Relaxed point defects in CdGaON (Pca21)

Each is one defect in a periodic cell, named by the atoms that it adds and removes. Nearby atoms may have rearranged, and its site needn't be the most stable one. Unless it was free, the lattice is the bulk crystal's, which may come from another functional.

Cd in place of one N atom (Cd17Ga16N15O16, charge -1), loosely relaxed in r2SCAN:
64
Lattice="-5.8029 -6.9203 5.3472 5.8029 -6.9203 5.3472 -5.8029 6.9203 5.3472" pbc="T T T"
Cd -0.454 -0.972 2.687
N -0.566 -4.159 4.626
N -3.466 -2.879 4.629
N 2.323 -2.862 4.639
N -3.523 4.037 4.616
O -3.079 -5.927 4.869
O 2.62 -5.911 4.916
O -0.27 -1.108 4.94
O -3.132 0.985 4.954
Ga -5.275 -2.986 5.179
Cd -5.388 0.919 5.257
Cd -5.299 -6.005 5.385
Ga 3.425 -4.254 5.361
Ga -2.323 -4.232 5.379
Ga 0.559 -2.773 5.381
Cd -2.465 -1.062 5.441
Ga -2.37 2.694 5.357
Ga -5.272 4.144 5.399
Cd 0.522 -5.869 5.572
N -2.271 -4.129 7.306
N 0.632 -2.925 7.285
N -5.181 4.208 7.31
Cd -5.429 -1.754 7.392
O -5.496 1.265 7.451
O 3.16 -8 7.589
O -5.486 -5.862 7.65
O -2.638 -7.976 7.747
O -2.343 -1.03 7.715
O 0.285 -5.919 7.818
Cd -0.407 -8.002 7.946
Ga 2.38 -9.67 8.05
Ga -6.348 -4.189 7.974
Cd -0.176 -1.023 8.005
Cd -3.383 0.922 7.982
Ga -6.303 2.842 8.037
Ga -3.435 -9.686 8.082
Cd 2.52 -5.961 8.063
Cd -3.274 -5.912 8.081
Ga -0.507 -4.21 8.104
Ga -3.179 -2.671 8.152
Cd -6.84 -0.058 8.762
N -0.641 -11.231 9.891
N -6.402 -4.058 9.912
N -0.618 -4.12 10.003
N -3.491 -2.833 10.02
O -0.239 -8.144 10.288
O -3.163 -5.889 10.339
O -0.227 -1.086 10.279
Cd -5.416 -5.936 10.542
Cd -2.455 -7.963 10.727
Cd -2.425 -1 10.669
Ga -2.358 -4.208 10.769
Ga -5.278 -2.726 10.76
O -6.144 -1.015 10.814
Cd -8.419 -1.111 10.867
N -2.314 -11.078 12.624
N -8.14 -4.123 12.618
N -2.276 -4.085 12.673
N -5.174 -2.938 12.681
O -5.593 -5.889 12.78
O -2.842 -7.944 12.933
Cd -3.478 -5.833 13.245
Ga -6.388 -4.27 13.325
Ga -3.421 -9.691 13.397

Cd in place of one N atom (Cd17Ga16N15O16, charge -3), loosely relaxed in r2SCAN:
64
Lattice="-5.8029 -6.9203 5.3472 5.8029 -6.9203 5.3472 -5.8029 6.9203 5.3472" pbc="T T T"
Cd -0.48 -0.949 2.739
N -3.464 -2.863 4.583
N -3.519 4.008 4.638
N -0.596 -4.1 4.668
N 2.329 -2.8 4.667
O -3.138 0.981 4.948
O -3.184 -5.871 4.965
O 2.691 -5.875 4.969
Ga -5.348 -2.682 5.008
O -0.316 -1.115 4.994
Cd 0.516 -5.894 5.348
Cd -5.389 -5.92 5.422
Ga -2.363 -4.197 5.416
Ga 3.465 -4.185 5.396
Ga 0.566 -2.755 5.427
Cd -5.38 0.789 5.401
Ga -2.384 2.669 5.407
Ga -5.266 4.124 5.424
Cd -2.533 -1.073 5.519
N -2.27 -4.163 7.344
N 0.62 -2.928 7.321
Cd -5.426 -1.906 7.296
N -2.356 2.804 7.314
N -5.204 4.244 7.336
O -2.718 -7.985 7.556
O 3.163 -7.99 7.56
Cd -0.452 -7.929 7.627
O 0.347 -5.854 7.57
O -5.381 1.372 7.563
O -5.494 -5.867 7.678
O -2.415 -1.121 7.808
Ga 2.4 -9.669 8.021
Cd -0.222 -1.054 8.041
Cd -3.303 0.897 8.026
Ga -3.444 -9.65 8.094
Cd -3.272 -5.966 8.093
Cd 2.504 -5.945 8.052
Ga -0.492 -4.258 8.101
Ga -6.291 -4.185 8.119
Ga -6.298 2.886 8.098
Ga -3.299 -2.799 8.233
Cd -6.795 -0.122 8.535
O -0.322 -7.951 9.73
N -0.622 -11.132 9.895
N -6.405 -4.172 10.034
N -0.554 -4.202 10.023
N -3.415 -2.899 10.121
O -0.193 -1.078 10.308
O -3.135 -5.948 10.353
Cd -5.357 -6.002 10.647
Cd -2.414 -1.011 10.645
Ga -5.232 -2.811 10.749
Cd -8.393 -1.064 10.68
O -6.084 -1.087 10.706
Ga -2.296 -4.286 10.803
Cd -2.263 -7.983 10.86
N -2.252 -11.041 12.671
N -2.247 -4.129 12.701
N -5.148 -2.976 12.659
O -5.623 -5.906 12.872
O -3.065 -7.903 12.973
Ga -6.392 -4.243 13.341
Ga -3.436 -9.704 13.42
Cd -3.512 -5.784 13.384

Cd in place of one N atom (Cd17Ga16N15O16, charge +4, atomic moments summing to 0.7 μB), loosely relaxed in r2SCAN:
64
Lattice="-5.8029 -6.9203 5.3472 5.8029 -6.9203 5.3472 -5.8029 6.9203 5.3472" pbc="T T T"
O -2.556 -1.015 2.407
Cd -0.312 -0.982 2.68
N -0.595 -4.065 4.653
N -3.529 -2.772 4.704
N 2.315 -2.799 4.684
N -3.53 4.087 4.665
O -0.259 -1.028 4.943
O -3.178 -5.822 4.995
O 2.668 -5.845 5.002
O -3.191 1.07 4.975
Cd -5.385 -6.02 5.199
Cd 0.445 -5.892 5.242
Ga -2.325 -4.178 5.385
Ga 3.427 -4.161 5.439
Ga 0.54 -2.706 5.406
Cd -2.45 -0.953 5.352
Cd -5.386 1.048 5.404
Ga -5.293 4.17 5.419
Ga -2.451 2.745 5.501
Cd -4.906 -3.501 6.617
N -2.388 -4.045 7.344
N 0.592 -2.795 7.319
N -5.198 4.076 7.329
N 0.59 -9.672 7.544
O 0.238 -5.787 7.505
O -2.771 -7.952 7.561
O -5.506 -5.721 7.58
Cd -0.624 -7.724 7.7
O -2.597 -0.987 7.66
O -5.553 0.975 7.679
Cd -0.372 -1.001 8.044
Ga -3.455 -9.642 8.118
Ga 2.521 -9.644 8.061
Cd -3.292 -5.928 8.125
Cd 2.348 -5.948 8.068
Ga -0.515 -4.162 8.079
Cd -6.179 -1.098 8.094
Cd -3.358 1.025 8.086
Ga -6.304 2.718 8.094
Ga -6.647 -4.483 8.4
Ga -3.091 -2.6 8.367
Ga 0.423 -9.383 9.645
N -0.634 -4.095 9.981
N -0.57 -10.985 10.068
O -0.365 -7.808 10.075
N -6.412 -4.137 10.2
N -3.505 -2.775 10.169
O -0.313 -1.085 10.32
O -3.186 -5.86 10.353
O -6.089 -1.076 10.367
Cd -8.371 -0.988 10.63
Cd -2.498 -7.911 10.735
Cd -5.34 -5.971 10.837
Ga -2.349 -4.222 10.805
Ga -5.287 -2.718 10.878
Cd -2.463 -0.929 10.852
N -2.337 -11.037 12.72
N -8.126 -4.104 12.742
N -2.268 -4.136 12.702
O -2.541 -8.02 13.022
O -5.454 -5.885 13.107
Cd -3.21 -5.964 13.399
Ga -6.382 -4.297 13.407
Ga -3.462 -9.645 13.457

Cd in place of one N atom (Cd17Ga16N15O16, charge -2, atomic moments summing to 0.6 μB), loosely relaxed in r2SCAN:
64
Lattice="-5.8029 -6.9203 5.3472 5.8029 -6.9203 5.3472 -5.8029 6.9203 5.3472" pbc="T T T"
Cd -0.469 -0.955 2.73
N -3.443 -2.865 4.58
N -3.523 4.02 4.635
N -0.591 -4.108 4.665
N 2.32 -2.82 4.664
O -3.148 -5.89 4.924
O 2.678 -5.883 4.945
Ga -5.3 -2.774 4.984
O -0.303 -1.11 4.988
O -3.145 0.99 4.954
Cd -5.366 -5.948 5.407
Cd 0.523 -5.872 5.395
Ga -2.348 -4.216 5.406
Ga 3.452 -4.201 5.389
Ga 0.56 -2.758 5.424
Cd -5.382 0.808 5.431
Ga -2.387 2.681 5.395
Ga -5.273 4.121 5.417
Cd -2.511 -1.059 5.505
N -2.247 -4.191 7.332
N 0.624 -2.929 7.32
Cd -5.343 -1.873 7.288
N -2.354 2.803 7.305
N -5.201 4.229 7.328
O -2.691 -7.984 7.625
O 3.166 -7.982 7.555
O 0.354 -5.887 7.623
O -5.429 1.33 7.618
Cd -0.447 -7.926 7.716
O -5.508 -5.861 7.661
O -2.393 -1.115 7.796
Ga 2.401 -9.652 8.009
Cd -0.206 -1.044 8.03
Cd -3.316 0.897 8.003
Ga -3.449 -9.664 8.096
Cd -3.301 -5.955 8.095
Cd 2.528 -5.94 8.062
Ga -0.474 -4.268 8.108
Ga -6.302 -4.171 8.084
Ga -6.309 2.882 8.096
Ga -3.214 -2.803 8.208
Cd -6.815 -0.183 8.561
N -0.624 -11.153 9.899
O -0.328 -8.032 9.889
N -0.566 -4.204 10.024
N -6.41 -4.128 10.005
N -3.446 -2.872 10.086
O -0.199 -1.086 10.296
O -3.163 -5.917 10.35
Cd -5.394 -5.976 10.626
Cd -2.409 -1.005 10.645
Ga -5.256 -2.773 10.749
O -6.123 -1.046 10.679
Cd -2.366 -7.963 10.812
Ga -2.315 -4.262 10.79
Cd -8.434 -1.074 10.754
N -2.26 -11.035 12.657
N -2.258 -4.105 12.686
N -5.165 -2.934 12.666
O -5.619 -5.891 12.859
O -3.003 -7.906 12.972
Cd -3.504 -5.783 13.343
Ga -6.395 -4.241 13.332
Ga -3.433 -9.7 13.419

Cd in place of one Ga atom (Cd17Ga15N16O16, charge -1), loosely relaxed in r2SCAN:
64
Lattice="-5.8029 -6.9203 5.3472 5.8029 -6.9203 5.3472 -5.8029 6.9203 5.3472" pbc="T T T"
Cd -0.425 -1.007 2.684
N -3.274 -2.781 4.561
N 2.299 -2.828 4.647
N -3.515 4.098 4.637
N -0.554 -4.137 4.651
O -0.239 -1.061 4.949
O -3.173 1.05 4.948
O -3.146 -5.863 4.974
O 2.547 -5.907 4.981
Cd 0.377 -5.957 5.372
Cd -5.356 -5.904 5.395
Ga -2.322 -4.171 5.397
Ga 3.395 -4.235 5.397
Cd -5.293 -2.716 5.378
Ga 0.54 -2.747 5.398
Cd -2.462 -0.979 5.387
Cd -5.376 1.081 5.364
Ga -2.388 2.734 5.398
Ga -5.273 4.2 5.403
N -2.292 -4.082 7.323
N 0.612 -2.816 7.313
N -5.197 4.109 7.321
O -2.652 -7.969 7.616
O 3.191 -7.949 7.571
O 0.267 -5.861 7.634
N -5.208 -2.782 7.55
O -5.508 1.058 7.642
O -5.525 -5.869 7.672
O -2.598 -1.042 7.672
Ga 2.42 -9.648 8.036
Cd -0.421 -7.938 8.021
Cd -3.296 -5.905 8.015
Cd 2.471 -5.925 8.019
Cd -6.24 -0.969 8.044
Cd -0.384 -1 8.031
Ga -3.431 -9.655 8.079
Ga -6.341 -4.181 8.119
Ga -0.525 -4.176 8.072
Ga -3.421 -2.725 8.129
Cd -3.307 1.008 8.056
Ga -6.316 2.732 8.085
N -0.737 -11.25 9.9
N -6.424 -4.117 10.035
N -0.61 -4.054 9.98
N -3.487 -2.807 10.047
O -0.457 -7.707 10.218
O -3.197 -5.839 10.281
O -0.239 -1.036 10.305
O -6.11 -1.076 10.358
Cd -2.553 -7.908 10.708
Cd -5.387 -5.924 10.662
Ga -2.359 -4.189 10.748
Cd -8.312 -1.015 10.698
Cd -2.45 -0.989 10.667
Ga -5.27 -2.748 10.76
N -8.125 -4.105 12.648
N -2.296 -11.034 12.67
N -2.263 -4.128 12.655
N -5.186 -2.841 12.688
O -5.505 -5.896 12.913
O -2.653 -7.959 12.999
Ga -3.428 -9.661 13.415
Cd -3.323 -5.894 13.389
Ga -6.349 -4.235 13.384

Ga in place of one O atom (Cd16Ga17N16O15, charge +1), loosely relaxed in r2SCAN:
64
Lattice="-5.8029 -6.9203 5.3472 5.8029 -6.9203 5.3472 -5.8029 6.9203 5.3472" pbc="T T T"
Cd 0.11 -0.708 2.648
N -3.468 -2.79 4.644
N 2.315 -2.819 4.645
N -3.454 4.049 4.645
N -0.58 -4.106 4.66
O -3.14 -5.876 4.87
O -0.244 -1.054 4.906
O 2.751 -5.936 5.111
Cd 0.466 -5.925 5.332
O -3.23 1.039 5.27
Ga -2.359 -4.201 5.371
Ga -5.241 -2.722 5.367
Ga 0.543 -2.743 5.386
Cd -2.42 -1.021 5.371
Ga -5.228 4.179 5.389
Cd -5.275 -5.965 5.528
Cd -5.56 0.996 5.516
Ga -2.343 2.733 5.499
Ga 3.884 -6.353 6.808
N 3.477 -4.301 7.34
N -2.36 -4.135 7.291
N 0.613 -2.851 7.302
N -5.244 -2.784 7.301
N -5.151 4.155 7.316
O -2.57 -7.979 7.626
O 2.787 -7.706 7.646
O 0.105 -5.838 7.56
O -2.599 -1.082 7.732
O -5.529 1.101 7.736
Cd -0.298 -0.96 7.902
Cd -0.397 -7.934 7.986
Cd -3.481 -5.918 8.021
Ga -3.471 -2.788 8.03
Cd -3.307 0.992 7.981
Ga -3.378 -9.646 8.068
Ga 2.378 -9.56 8.068
Ga -0.621 -4.151 8.054
Cd -6.223 -0.951 8.082
Ga -6.32 2.843 8.101
Ga -6.397 -4.001 8.156
Cd 1.986 -5.75 8.547
N -3.551 -2.913 9.949
N -0.534 -11.081 10.04
N -6.412 -4.118 10.025
N -0.588 -4.092 9.984
O -0.139 -1.079 10.14
O -0.244 -7.971 10.279
O -3.077 -5.881 10.343
Cd -2.335 -1.192 10.274
O -6.054 -1.065 10.324
Cd -5.288 -5.915 10.648
Ga -2.329 -11.046 10.686
Cd -2.455 -7.928 10.669
Cd -8.282 -0.998 10.711
Ga -2.352 -4.182 10.761
Ga -5.257 -2.736 10.791
N -2.271 -4 12.671
N -5.185 -2.841 12.688
N -8.042 -4.117 12.751
O -5.455 -5.853 12.903
O -2.607 -8.029 12.957
Cd -3.249 -5.891 13.323
Ga -3.448 -9.671 13.425
Ga -6.261 -4.222 13.455

Ga in place of one O atom (Cd16Ga17N16O15, charge +3), loosely relaxed in r2SCAN:
64
Lattice="-5.8029 -6.9203 5.3472 5.8029 -6.9203 5.3472 -5.8029 6.9203 5.3472" pbc="T T T"
Cd -0.178 -0.907 2.646
N -3.457 -2.764 4.622
N 2.297 -2.787 4.633
N -3.489 4.042 4.642
N -0.576 -4.115 4.658
O -3.168 -5.873 4.934
O -0.232 -1.035 4.883
O 2.877 -5.938 5.203
O -3.217 1.029 5.223
Cd 0.496 -5.919 5.326
Cd -5.287 -5.958 5.414
Ga -2.359 -4.183 5.356
Ga -5.23 -2.698 5.356
Ga 0.53 -2.731 5.385
Cd -2.41 -1.022 5.412
Ga -5.262 4.161 5.385
Cd -5.527 1.002 5.517
Ga -2.369 2.73 5.489
Ga 4.021 -6.145 6.818
N 3.474 -4.269 7.331
N -2.357 -4.1 7.276
N -5.233 -2.795 7.288
N 0.586 -2.826 7.297
N -5.18 4.113 7.306
O -2.658 -7.979 7.568
O 3.126 -7.727 7.577
O 0.098 -5.862 7.554
O -2.611 -1.074 7.737
O -5.481 1.085 7.745
Cd -0.458 -7.956 7.997
Cd -3.148 -5.953 8.024
Ga -3.473 -2.768 8.049
Cd -0.339 -0.961 7.971
Cd -3.259 0.994 7.984
Ga -3.42 -9.657 8.059
Ga 2.414 -9.569 8.052
Ga -0.6 -4.147 8.051
Cd -6.198 -0.938 8.063
Ga -6.324 2.784 8.099
Ga -6.445 -3.89 8.182
Cd 1.992 -5.862 8.509
N -0.53 -11.047 10.025
N -6.422 -4.112 10.026
N -0.613 -4.12 9.976
N -3.569 -2.939 9.953
O -0.223 -1.081 10.22
O -0.266 -7.959 10.278
O -3.164 -5.901 10.275
O -6.042 -1.05 10.314
Cd -2.409 -1.222 10.39
Cd -8.27 -1.022 10.634
Ga -2.322 -10.979 10.656
Cd -2.465 -7.919 10.726
Cd -5.351 -5.908 10.705
Ga -2.377 -4.219 10.751
Ga -5.268 -2.727 10.789
N -8.043 -4.097 12.742
N -2.277 -4.053 12.662
N -5.161 -2.797 12.688
O -5.466 -5.85 12.949
O -2.602 -8.043 12.994
Ga -3.492 -9.672 13.433
Cd -3.264 -5.911 13.353
Ga -6.256 -4.192 13.445

Ga in place of one O atom (Cd16Ga17N16O15, charge +5), loosely relaxed in r2SCAN:
64
Lattice="-5.8029 -6.9203 5.3472 5.8029 -6.9203 5.3472 -5.8029 6.9203 5.3472" pbc="T T T"
Cd -0.538 -1.275 2.772
N -0.391 -4.166 4.591
N -3.538 4.082 4.669
N -3.552 -2.936 4.78
O 2.736 -5.902 4.985
O -0.3 -1.083 4.973
O -3.173 1.034 4.986
O -3.332 -5.737 5.145
Ga -2.053 -4.159 5.291
Ga -5.432 -2.522 5.286
Cd -5.359 1.057 5.341
Cd 0.536 -6.011 5.37
Ga 3.412 -4.19 5.432
Ga 0.612 -2.732 5.401
Cd -2.54 -1.005 5.356
Ga -5.301 4.13 5.394
Ga -2.428 2.719 5.456
Ga -4.191 -4.395 6.246
N -2.42 -4.139 7.282
N 3.433 -4.118 7.343
N -5.162 -3.038 7.272
N 0.562 -2.853 7.303
N -5.164 4.06 7.301
O -2.635 -7.983 7.588
O 0.212 -5.883 7.612
O -2.716 -1.068 7.616
O -5.469 0.988 7.59
O 3.123 -8.002 7.813
Cd -0.417 -7.94 7.948
Cd -0.526 -1.098 7.93
Ga -6.256 2.645 8.025
Ga -3.414 -9.653 8.086
Cd 2.42 -5.925 8.09
Ga -0.529 -4.212 8.086
Ga 2.285 -2.741 8.125
Cd -6.242 -0.938 8.09
Cd -3.284 1.004 8.057
Ga 2.35 -9.729 8.152
Ga -6.572 -3.919 8.227
Ga -3.405 -2.673 8.22
Cd -2.915 -6.034 8.328
N -3.445 -9.719 10.001
N -0.68 -4.129 9.982
N -0.577 -11.011 10.054
N -6.434 -4.133 10.051
N -3.539 -2.839 10.076
Cd 0.05 -13.048 10.217
O -0.382 -7.856 10.277
O -0.413 -1.194 10.28
O -6.122 -1.095 10.309
O -3.259 -5.865 10.461
Cd -8.37 -0.988 10.689
Cd -2.559 -7.923 10.825
Cd -5.47 -5.957 10.785
Ga -2.392 -4.186 10.84
Ga -5.297 -2.754 10.811
Cd -2.577 -1.046 10.863
N -8.1 -4.106 12.701
N -5.19 -2.847 12.722
N -2.273 -4.133 12.759
O -2.619 -8.005 13.089
O -5.569 -5.922 13.126
Cd -3.332 -5.946 13.351
Ga -6.357 -4.178 13.42

Ga in place of one O atom (Cd16Ga17N16O15, charge -1), loosely relaxed in r2SCAN:
64
Lattice="-5.8029 -6.9203 5.3472 5.8029 -6.9203 5.3472 -5.8029 6.9203 5.3472" pbc="T T T"
Cd -0.497 -1.191 3.076
N -0.623 -4.107 4.653
N -3.542 -2.89 4.69
N 2.285 -2.832 4.657
N -3.49 4.106 4.668
O -3.042 -5.902 4.761
Cd -5.267 -5.904 4.869
O 2.596 -5.849 4.972
O -3.183 1.074 4.981
Cd -2.575 -1.019 5.302
Cd 0.413 -5.914 5.377
Ga -2.383 -4.232 5.43
Ga 3.463 -4.195 5.369
Ga -5.3 -2.715 5.415
O -0.317 -1.14 5.396
Cd -5.381 1.02 5.377
Ga -2.383 2.751 5.433
Ga -5.285 4.195 5.374
Ga 0.561 -2.84 5.474
Ga -6.391 -6.039 7.091
N -5.15 -2.628 7.34
N -5.235 4.124 7.317
N -2.349 -4.178 7.359
N 0.666 -3.006 7.362
O -2.623 -1.041 7.572
O -5.484 1.108 7.648
O 3.032 -8.082 7.736
O -2.693 -7.908 7.691
O 0.296 -5.919 7.655
Cd -0.397 -1.073 7.806
Cd -3.791 -5.878 7.956
Cd -6.261 -0.861 8.038
Ga 2.305 -9.747 8.116
Ga -3.47 -9.636 8.077
Cd -0.471 -7.923 8.067
Cd 2.495 -5.979 8.053
Ga -0.574 -4.272 8.109
Ga -3.372 -2.699 8.105
Cd -3.268 0.977 8.061
Ga -6.356 2.743 8.079
Ga -6.292 -3.818 8.224
N -0.641 -10.892 9.903
N -0.611 -4.126 10.017
N -3.447 -2.698 10.028
O -0.204 -1.133 10.029
N -6.402 -3.978 10.084
O -0.283 -7.932 10.338
O -3.198 -5.826 10.335
O -6.109 -1.012 10.306
Cd -5.447 -5.935 10.543
Cd -2.525 -7.889 10.582
Ga -2.383 -4.148 10.74
Ga -5.208 -2.627 10.79
Cd -8.315 -0.992 10.767
Cd -2.29 -0.925 10.874
N -2.158 -11.094 12.678
N -8.15 -4.093 12.679
N -2.311 -4.121 12.665
N -5.23 -2.784 12.673
O -2.622 -8.07 12.897
O -5.54 -5.839 12.964
Cd -3.298 -5.998 13.166
Ga -6.369 -4.139 13.354
Ga -3.416 -9.716 13.453

Ga in place of one O atom (Cd16Ga17N16O15, charge -3), loosely relaxed in r2SCAN:
64
Lattice="-5.8029 -6.9203 5.3472 5.8029 -6.9203 5.3472 -5.8029 6.9203 5.3472" pbc="T T T"
Cd -0.654 -1.387 2.938
N 2.286 -2.829 4.644
O -3.057 -5.836 4.712
N -0.581 -4.133 4.663
N -3.512 -2.84 4.69
N -3.505 4.166 4.681
O 2.64 -5.848 4.979
O -3.196 1.116 4.97
Cd -5.312 -5.985 5.126
O -0.381 -1.162 5.303
Ga -2.362 -4.215 5.406
Ga 3.467 -4.168 5.403
Ga -5.287 -2.741 5.425
Cd -2.595 -0.959 5.351
Cd -5.398 1.001 5.358
Ga -2.383 2.799 5.425
Ga -5.286 4.205 5.39
Cd 0.464 -5.903 5.451
Ga 0.559 -2.801 5.462
N -2.27 -4.098 7.334
N -5.188 -2.643 7.339
N -5.177 3.977 7.301
N 0.643 -2.882 7.356
O 2.922 -8.005 7.635
Ga -5.659 -6.172 7.555
O -2.663 -1.025 7.613
O -5.52 1.002 7.631
O -2.494 -8.027 7.691
O 0.361 -5.85 7.711
Cd -0.427 -0.99 7.782
Cd -0.308 -7.913 8.026
Cd 2.663 -5.877 8.037
Ga 2.31 -9.71 8.121
Ga -3.44 -9.645 8.074
Ga -0.509 -4.185 8.112
Ga -6.314 -4.017 8.095
Ga -3.418 -2.709 8.087
Cd -6.3 -0.959 8.147
Cd -3.319 1.003 8.061
Ga -6.314 2.654 8.091
Cd -3.25 -5.934 8.18
N -0.611 -10.977 9.933
N -0.604 -4.119 10.017
N -6.452 -3.934 10.029
N -3.477 -2.747 10.014
O -0.292 -1.17 10.005
O -0.253 -7.969 10.292
Cd -5.423 -5.953 10.368
O -6.084 -0.992 10.399
O -3.089 -5.849 10.543
Cd -2.47 -7.949 10.668
Ga -2.351 -4.111 10.786
Ga -5.244 -2.684 10.78
Cd -8.349 -0.91 10.791
Cd -2.331 -0.949 10.799
N -2.295 -10.9 12.658
N -8.136 -4.117 12.68
N -2.26 -4.037 12.701
N -5.207 -2.851 12.674
O -5.57 -5.83 12.825
O -2.644 -7.955 12.95
Cd -3.372 -5.901 13.146
Ga -6.364 -4.185 13.371
Ga -3.443 -9.608 13.464

Ga in place of one O atom (Cd16Ga17N16O15, charge +2, atomic moments summing to 0.7 μB), loosely relaxed in r2SCAN:
64
Lattice="-5.8029 -6.9203 5.3472 5.8029 -6.9203 5.3472 -5.8029 6.9203 5.3472" pbc="T T T"
Cd -0.033 -0.802 2.651
N -3.461 -2.781 4.636
N 2.301 -2.802 4.637
N -3.474 4.043 4.643
N -0.584 -4.112 4.658
O -3.167 -5.877 4.894
O -0.229 -1.043 4.905
O 2.807 -5.941 5.161
Cd 0.479 -5.921 5.319
O -3.219 1.034 5.273
Ga -2.364 -4.201 5.37
Ga -5.234 -2.709 5.359
Ga 0.532 -2.742 5.388
Cd -2.405 -1.028 5.381
Ga -5.249 4.165 5.384
Cd -5.283 -5.962 5.505
Cd -5.552 0.997 5.522
Ga -2.353 2.74 5.496
Ga 3.937 -6.223 6.789
N 3.476 -4.288 7.332
N -2.371 -4.149 7.291
N -5.238 -2.788 7.293
N 0.59 -2.849 7.301
N -5.169 4.132 7.308
O -2.623 -7.971 7.597
O 0.132 -5.856 7.555
O 3.084 -7.717 7.687
O -2.594 -1.086 7.737
O -5.499 1.09 7.746
Cd -0.3 -0.955 7.927
Cd -3.275 0.991 7.95
Cd -0.451 -7.935 7.993
Cd -3.44 -5.947 8.015
Ga -3.469 -2.789 8.035
Ga -3.402 -9.646 8.06
Ga 2.415 -9.56 8.062
Ga -0.62 -4.17 8.05
Cd -6.216 -0.945 8.072
Ga -6.323 2.812 8.1
Ga -6.424 -3.938 8.168
Cd 2.001 -5.823 8.554
N -0.529 -11.065 10.031
N -6.416 -4.105 10.025
N -0.602 -4.111 9.978
N -3.558 -2.92 9.952
O -0.175 -1.08 10.176
O -0.259 -7.966 10.28
O -3.125 -5.887 10.302
Cd -2.357 -1.201 10.285
O -6.054 -1.055 10.318
Ga -2.323 -11.003 10.66
Cd -2.467 -7.917 10.692
Cd -5.322 -5.904 10.673
Cd -8.284 -1.008 10.673
Ga -2.366 -4.202 10.754
Ga -5.258 -2.722 10.792
N -8.034 -4.096 12.749
N -2.274 -4.034 12.665
N -5.16 -2.795 12.693
O -5.461 -5.841 12.917
O -2.61 -8.044 12.971
Cd -3.259 -5.905 13.338
Ga -3.481 -9.678 13.429
Ga -6.248 -4.195 13.449

Ga in place of one O atom (Cd16Ga17N16O15, charge +4, atomic moments summing to 0.7 μB), loosely relaxed in r2SCAN:
64
Lattice="-5.8029 -6.9203 5.3472 5.8029 -6.9203 5.3472 -5.8029 6.9203 5.3472" pbc="T T T"
Cd -0.345 -1.09 2.746
N -3.454 -2.761 4.623
N 2.287 -2.761 4.632
N -3.49 4.043 4.643
N -0.571 -4.1 4.657
O -3.155 -5.869 4.913
O -0.255 -1.02 4.948
O 2.85 -5.927 5.147
Cd -5.28 -5.932 5.287
Cd 0.473 -5.919 5.326
O -3.218 1.033 5.254
Ga -2.355 -4.184 5.352
Ga -5.228 -2.68 5.356
Ga 0.53 -2.727 5.401
Ga -5.26 4.164 5.389
Cd -2.44 -1.023 5.458
Cd -5.54 1.008 5.519
Ga -2.37 2.737 5.496
Ga 3.939 -6.15 6.731
N 3.49 -4.297 7.312
N -2.342 -4.103 7.271
N -5.226 -2.801 7.281
N 0.597 -2.83 7.308
N -5.167 4.088 7.301
O -2.658 -7.971 7.556
O 3.188 -7.71 7.593
O 0.128 -5.858 7.561
O -5.473 1.069 7.746
O -2.599 -1.081 7.775
Cd -0.458 -7.948 7.99
Cd -3.086 -5.955 8.046
Ga -3.474 -2.788 8.046
Cd -0.323 -0.96 7.965
Cd -3.257 1.002 7.962
Ga -3.414 -9.637 8.058
Ga 2.41 -9.6 8.059
Ga -0.589 -4.15 8.057
Cd -6.182 -0.945 8.074
Ga -6.312 2.751 8.102
Ga -6.45 -3.868 8.179
Cd 2.002 -5.85 8.548
N -3.578 -2.955 9.95
N -0.54 -11.026 10.022
N -6.429 -4.107 10.018
N -0.615 -4.104 9.978
O -0.261 -7.952 10.268
O -3.16 -5.899 10.292
Cd -2.422 -1.223 10.303
O -6.044 -1.05 10.322
O -0.229 -1.049 10.274
Ga -2.337 -10.956 10.634
Cd -8.27 -1.017 10.628
Cd -2.452 -7.912 10.735
Cd -5.344 -5.892 10.704
Ga -2.376 -4.214 10.757
Ga -5.27 -2.723 10.787
N -8.039 -4.081 12.745
N -2.264 -4.054 12.665
N -5.155 -2.788 12.687
O -2.584 -8.059 12.999
O -5.458 -5.847 12.966
Cd -3.241 -5.927 13.329
Ga -3.489 -9.666 13.444
Ga -6.254 -4.186 13.432

Ga in place of one O atom (Cd16Ga17N16O15, charge -2, atomic moments summing to 0.7 μB), loosely relaxed in r2SCAN:
64
Lattice="-5.8029 -6.9203 5.3472 5.8029 -6.9203 5.3472 -5.8029 6.9203 5.3472" pbc="T T T"
Cd -0.661 -1.361 3.017
N 2.274 -2.82 4.64
O -3.074 -5.848 4.745
N -0.581 -4.127 4.66
N -3.515 -2.844 4.674
N -3.502 4.162 4.687
O 2.643 -5.855 4.982
O -3.201 1.102 4.956
Cd -5.318 -5.927 5.127
O -0.4 -1.159 5.332
Cd -5.401 1.019 5.35
Cd 0.455 -5.912 5.427
Ga -2.361 -4.215 5.403
Ga 3.447 -4.164 5.393
Ga -5.287 -2.738 5.406
Cd -2.619 -0.967 5.384
Ga -2.391 2.775 5.414
Ga -5.284 4.228 5.399
Ga 0.552 -2.797 5.477
N -2.266 -4.113 7.329
N -5.192 -2.681 7.324
N -5.194 4.048 7.315
N 0.631 -2.861 7.371
O 2.98 -8.017 7.616
Ga -5.628 -6.158 7.595
O -2.679 -1.042 7.644
O -5.499 1.037 7.624
O -2.473 -8.039 7.663
O 0.35 -5.852 7.693
Cd -0.443 -0.987 7.823
Cd -0.296 -7.918 8.033
Cd 2.637 -5.895 8.024
Ga 2.318 -9.713 8.101
Ga -3.437 -9.637 8.07
Ga -0.509 -4.183 8.111
Ga -6.399 -3.962 8.076
Ga -3.421 -2.744 8.084
Cd -6.256 -0.934 8.098
Cd -3.302 1.005 8.064
Ga -6.31 2.68 8.087
Cd -3.208 -5.97 8.165
N -0.629 -10.962 9.927
N -0.598 -4.092 10.017
N -6.445 -3.987 10
N -3.482 -2.784 10.004
O -0.272 -1.103 10.078
O -0.248 -7.958 10.302
Cd -5.398 -5.975 10.421
O -6.068 -1.016 10.353
O -3.076 -5.866 10.519
Cd -2.465 -7.962 10.684
Ga -2.346 -4.13 10.785
Ga -5.245 -2.705 10.757
Cd -2.374 -0.977 10.756
Cd -8.313 -0.928 10.762
N -2.34 -10.901 12.648
N -8.137 -4.114 12.669
N -2.259 -4.055 12.697
N -5.205 -2.85 12.654
O -5.561 -5.834 12.858
O -2.622 -7.956 12.968
Cd -3.357 -5.908 13.17
Ga -6.365 -4.18 13.364
Ga -3.457 -9.594 13.471
